Relaxed surfaces of SiNi7 (P4332)

Miller indices refer to the conventional cell with roughly a = 7.0 Å. A slab's termination, or an adsorbate's site, needn't be the most stable one. Unless it was free, the lattice is the bulk crystal's, which may come from another functional.

A (111) slab (84 Ni and 12 Si atoms, net moment 42.7 μB), relaxed in r2SCAN with the first 32 atoms held:
96
Lattice="9.8199 0 0 4.9099 8.5043 0 0 0 24.0331" pbc="T T F"
Ni 0 0 11.01
Si 2.455 0 11.01
Ni 4.886 0 11.01
Ni 7.351 0 11.01
Ni 1.234 2.138 11.01
Ni 3.682 2.134 10.999
Ni 6.131 2.122 10.999
Si 8.592 2.126 11.01
Ni 4.917 4.248 10.999
Ni 7.377 4.231 11.01
Ni 2.467 4.273 11.01
Ni 9.827 4.256 11.021
Si 3.682 6.378 11.01
Ni 6.144 6.366 11.01
Ni 8.592 6.37 11.021
Ni 11.041 6.382 11.021
Ni 1.239 0.702 12.995
Ni 3.682 0.709 13.015
Ni 6.125 0.729 13.015
Ni 8.592 0.723 12.995
Ni 2.479 2.835 13.015
Si 4.91 2.835 13.015
Ni 7.365 2.835 13.015
Ni 9.833 2.835 13.015
Ni 6.125 4.94 13.015
Ni 8.592 4.947 13.034
Ni 3.682 4.961 13.015
Ni 11.059 4.968 13.034
Ni 4.898 7.08 12.995
Ni 7.358 7.075 13.015
Ni 9.808 7.094 13.034
Ni 12.268 7.099 13.015
Ni 1.24 0.703 7.012
Ni 6.143 0.689 7.004
Ni 8.591 0.723 7.012
Ni 2.435 2.84 7.004
Ni 4.91 2.835 7.008
Ni 9.789 2.826 7.007
Ni 6.152 4.975 7.004
Ni 8.593 4.97 7.003
Ni 11.039 4.956 7.003
Ni 4.899 7.078 7.012
Ni 7.373 7.119 7.007
Ni 9.828 7.082 7.003
Ni 12.298 7.064 7.007
Si 3.7 0.728 7.052
Si 7.34 2.84 7.052
Si 3.69 4.936 7.052
Ni 2.445 1.426 9.011
Ni 4.907 1.413 8.997
Ni 7.363 1.405 9.011
Ni 9.811 1.427 9.011
Ni 3.68 3.548 8.997
Ni 6.142 3.543 8.997
Ni 8.597 3.543 9.019
Ni 11.034 3.569 9
Ni 4.922 5.674 9.011
Ni 7.394 5.668 9
Si 9.82 5.67 8.983
Ni 12.273 5.674 9.019
Ni 6.151 7.798 9.011
Ni 8.59 7.792 9.019
Ni 11.032 7.771 9
Ni 13.498 7.783 9.011
Ni 2.458 1.404 15.018
Ni 4.909 1.423 15.025
Ni 7.375 1.427 15.018
Ni 9.824 1.423 14.994
Ni 3.688 3.541 15.025
Ni 6.132 3.54 15.025
Si 8.6 3.537 15.008
Ni 11.06 3.541 15.029
Ni 4.897 5.673 15.018
Ni 7.356 5.66 15.029
Ni 9.82 5.67 15.018
Si 12.276 5.679 15.008
Ni 6.14 7.79 14.994
Si 8.584 7.792 15.008
Ni 11.043 7.808 15.029
Ni 13.496 7.796 14.994
Si 0 0 16.943
Ni 2.465 0.001 16.993
Ni 7.389 0.007 17.02
Ni 1.222 2.102 17.02
Ni 3.677 2.133 17.019
Ni 6.134 2.118 17.019
Ni 8.587 2.134 16.993
Ni 9.802 4.24 16.98
Ni 4.918 4.254 17.019
Ni 7.374 4.257 16.993
Ni 12.266 4.258 16.993
Ni 3.679 6.369 16.993
Ni 6.119 6.395 17.02
Ni 8.591 6.4 16.98
Ni 11.067 6.369 16.98
Ni 9.819 8.494 16.993

A (100) slab (56 Ni and 8 Si atoms, net moment 27.2 μB), relaxed in r2SCAN:
64
Lattice="6.9437 0 0 0 6.9437 0 0 0 26.1655" pbc="T T F"
Ni 2.637 0.914 7.047
Ni 6.04 0.916 7.035
Ni 2.656 4.276 7.041
Ni 6.017 4.288 7.026
Ni 0.871 6.11 7.038
Ni 4.328 6.067 7.039
Ni 0.869 2.567 7.077
Si 4.348 2.605 7.11
Si 0.861 0.86 8.722
Ni 4.341 0.862 8.737
Ni 0.856 4.35 8.701
Ni 2.592 6.085 8.699
Ni 6.077 6.071 8.681
Ni 2.59 2.607 8.757
Ni 6.094 2.614 8.763
Ni 4.343 4.365 8.765
Ni 2.597 0.864 10.471
Ni 6.1 0.863 10.454
Ni 0.875 2.614 10.491
Ni 4.352 2.616 10.472
Si 6.08 4.345 10.489
Ni 2.602 4.361 10.488
Ni 0.86 6.068 10.459
Ni 4.346 6.084 10.484
Ni 0.883 0.847 12.213
Ni 4.346 0.867 12.203
Ni 2.619 2.603 12.229
Ni 6.08 2.594 12.213
Ni 0.873 4.339 12.222
Ni 4.338 4.338 12.216
Si 2.604 6.076 12.214
Ni 6.078 6.062 12.203
Ni 2.605 0.866 13.95
Ni 6.071 0.867 13.944
Ni 4.324 6.075 13.937
Ni 0.866 2.59 13.962
Si 4.34 2.604 13.952
Ni 2.598 4.339 13.962
Ni 6.061 4.319 13.952
Ni 0.863 6.066 13.952
Si 0.864 0.873 15.677
Ni 4.342 0.89 15.678
Ni 2.598 2.612 15.682
Ni 6.084 2.596 15.706
Ni 0.843 4.335 15.712
Ni 4.346 4.336 15.695
Ni 2.592 6.088 15.693
Ni 6.069 6.086 15.674
Ni 2.601 0.894 17.401
Ni 2.603 4.334 17.428
Si 6.083 4.331 17.443
Ni 0.85 6.086 17.403
Ni 4.354 6.079 17.408
Ni 6.087 0.878 17.464
Ni 0.867 2.599 17.484
Ni 4.352 2.614 17.467
Ni 0.926 0.816 19.139
Ni 4.287 0.804 19.124
Ni 2.616 2.596 19.126
Ni 6.072 2.638 19.127
Ni 0.904 4.388 19.13
Ni 4.307 4.385 19.119
Ni 6.074 6.039 19.088
Si 2.596 6.077 19.055

A (110) slab (84 Ni and 12 Si atoms, net moment 42 μB), relaxed in r2SCAN with the first 32 atoms held:
96
Lattice="6.9437 0 0 0 9.8199 0 0 0 27.5064" pbc="T T F"
Si 0.868 0 11.9
Ni 4.34 0.024 11.9
Ni 0.868 2.431 11.9
Si 4.34 2.455 11.9
Ni 0.868 4.896 11.9
Ni 4.34 4.91 11.9
Ni 0.868 7.365 11.9
Ni 4.34 7.379 11.9
Ni 2.604 1.227 13.141
Ni 6.076 1.227 13.127
Ni 2.594 3.676 13.134
Ni 6.059 3.67 13.115
Si 2.604 6.137 13.127
Ni 6.076 6.137 13.103
Ni 2.614 8.599 13.134
Ni 6.093 8.604 13.115
Ni 0.858 4.903 14.348
Ni 4.323 4.922 14.343
Ni 0.885 7.353 14.343
Ni 4.349 7.372 14.348
Ni 4.357 0.012 14.367
Ni 0.851 2.443 14.367
Ni 4.33 2.462 14.362
Ni 0.878 9.813 14.362
Ni 2.604 1.227 15.606
Si 6.076 1.227 15.582
Ni 2.587 3.694 15.594
Ni 6.066 3.689 15.576
Ni 2.604 6.137 15.582
Ni 6.076 6.137 15.569
Ni 2.621 8.58 15.594
Ni 6.085 8.586 15.576
Ni 0.886 2.466 7.05
Ni 4.325 4.969 7.044
Ni 0.883 7.306 7.044
Ni 4.321 9.809 7.05
Ni 0.908 0.032 7.072
Ni 4.3 2.423 7.072
Si 0.882 4.886 7.194
Si 4.326 7.389 7.194
Ni 6.076 1.227 8.141
Ni 6.078 3.683 8.144
Ni 6.076 6.137 8.139
Ni 6.074 8.592 8.144
Si 2.604 1.227 8.181
Ni 2.615 3.699 8.177
Ni 2.604 6.137 8.175
Ni 2.592 8.576 8.177
Ni 0.849 0.001 9.426
Ni 4.337 0.002 9.425
Ni 0.871 2.453 9.425
Ni 4.359 2.454 9.426
Ni 4.364 4.917 9.426
Ni 0.844 7.357 9.426
Ni 0.853 4.915 9.502
Ni 4.355 7.36 9.502
Ni 2.604 1.227 10.648
Ni 6.076 1.227 10.662
Ni 2.628 3.671 10.681
Ni 6.068 3.672 10.672
Ni 2.604 6.137 10.687
Si 6.076 6.137 10.664
Ni 2.58 8.604 10.681
Ni 6.083 8.603 10.672
Ni 0.864 2.461 16.812
Ni 4.338 2.464 16.818
Si 0.87 4.906 16.814
Ni 4.33 4.924 16.805
Ni 0.878 7.351 16.805
Si 4.338 7.369 16.814
Ni 0.87 9.811 16.818
Ni 4.344 9.813 16.812
Si 2.604 1.227 17.998
Ni 6.076 1.227 18.001
Ni 2.604 6.137 18.049
Ni 6.076 6.137 17.971
Ni 2.61 3.671 18.056
Ni 6.079 3.69 18.053
Ni 2.597 8.604 18.056
Ni 6.072 8.585 18.053
Ni 0.847 0.014 19.313
Ni 4.36 2.441 19.313
Ni 0.859 2.463 19.294
Ni 0.865 4.897 19.317
Ni 4.353 4.916 19.321
Ni 0.855 7.359 19.321
Ni 4.342 7.378 19.317
Ni 4.349 9.812 19.294
Si 6.076 6.137 20.288
Ni 2.604 1.227 20.356
Ni 6.076 1.227 20.436
Ni 2.616 3.68 20.417
Ni 2.604 6.137 20.394
Ni 2.592 8.595 20.417
Ni 6.069 3.736 20.456
Ni 6.083 8.539 20.456
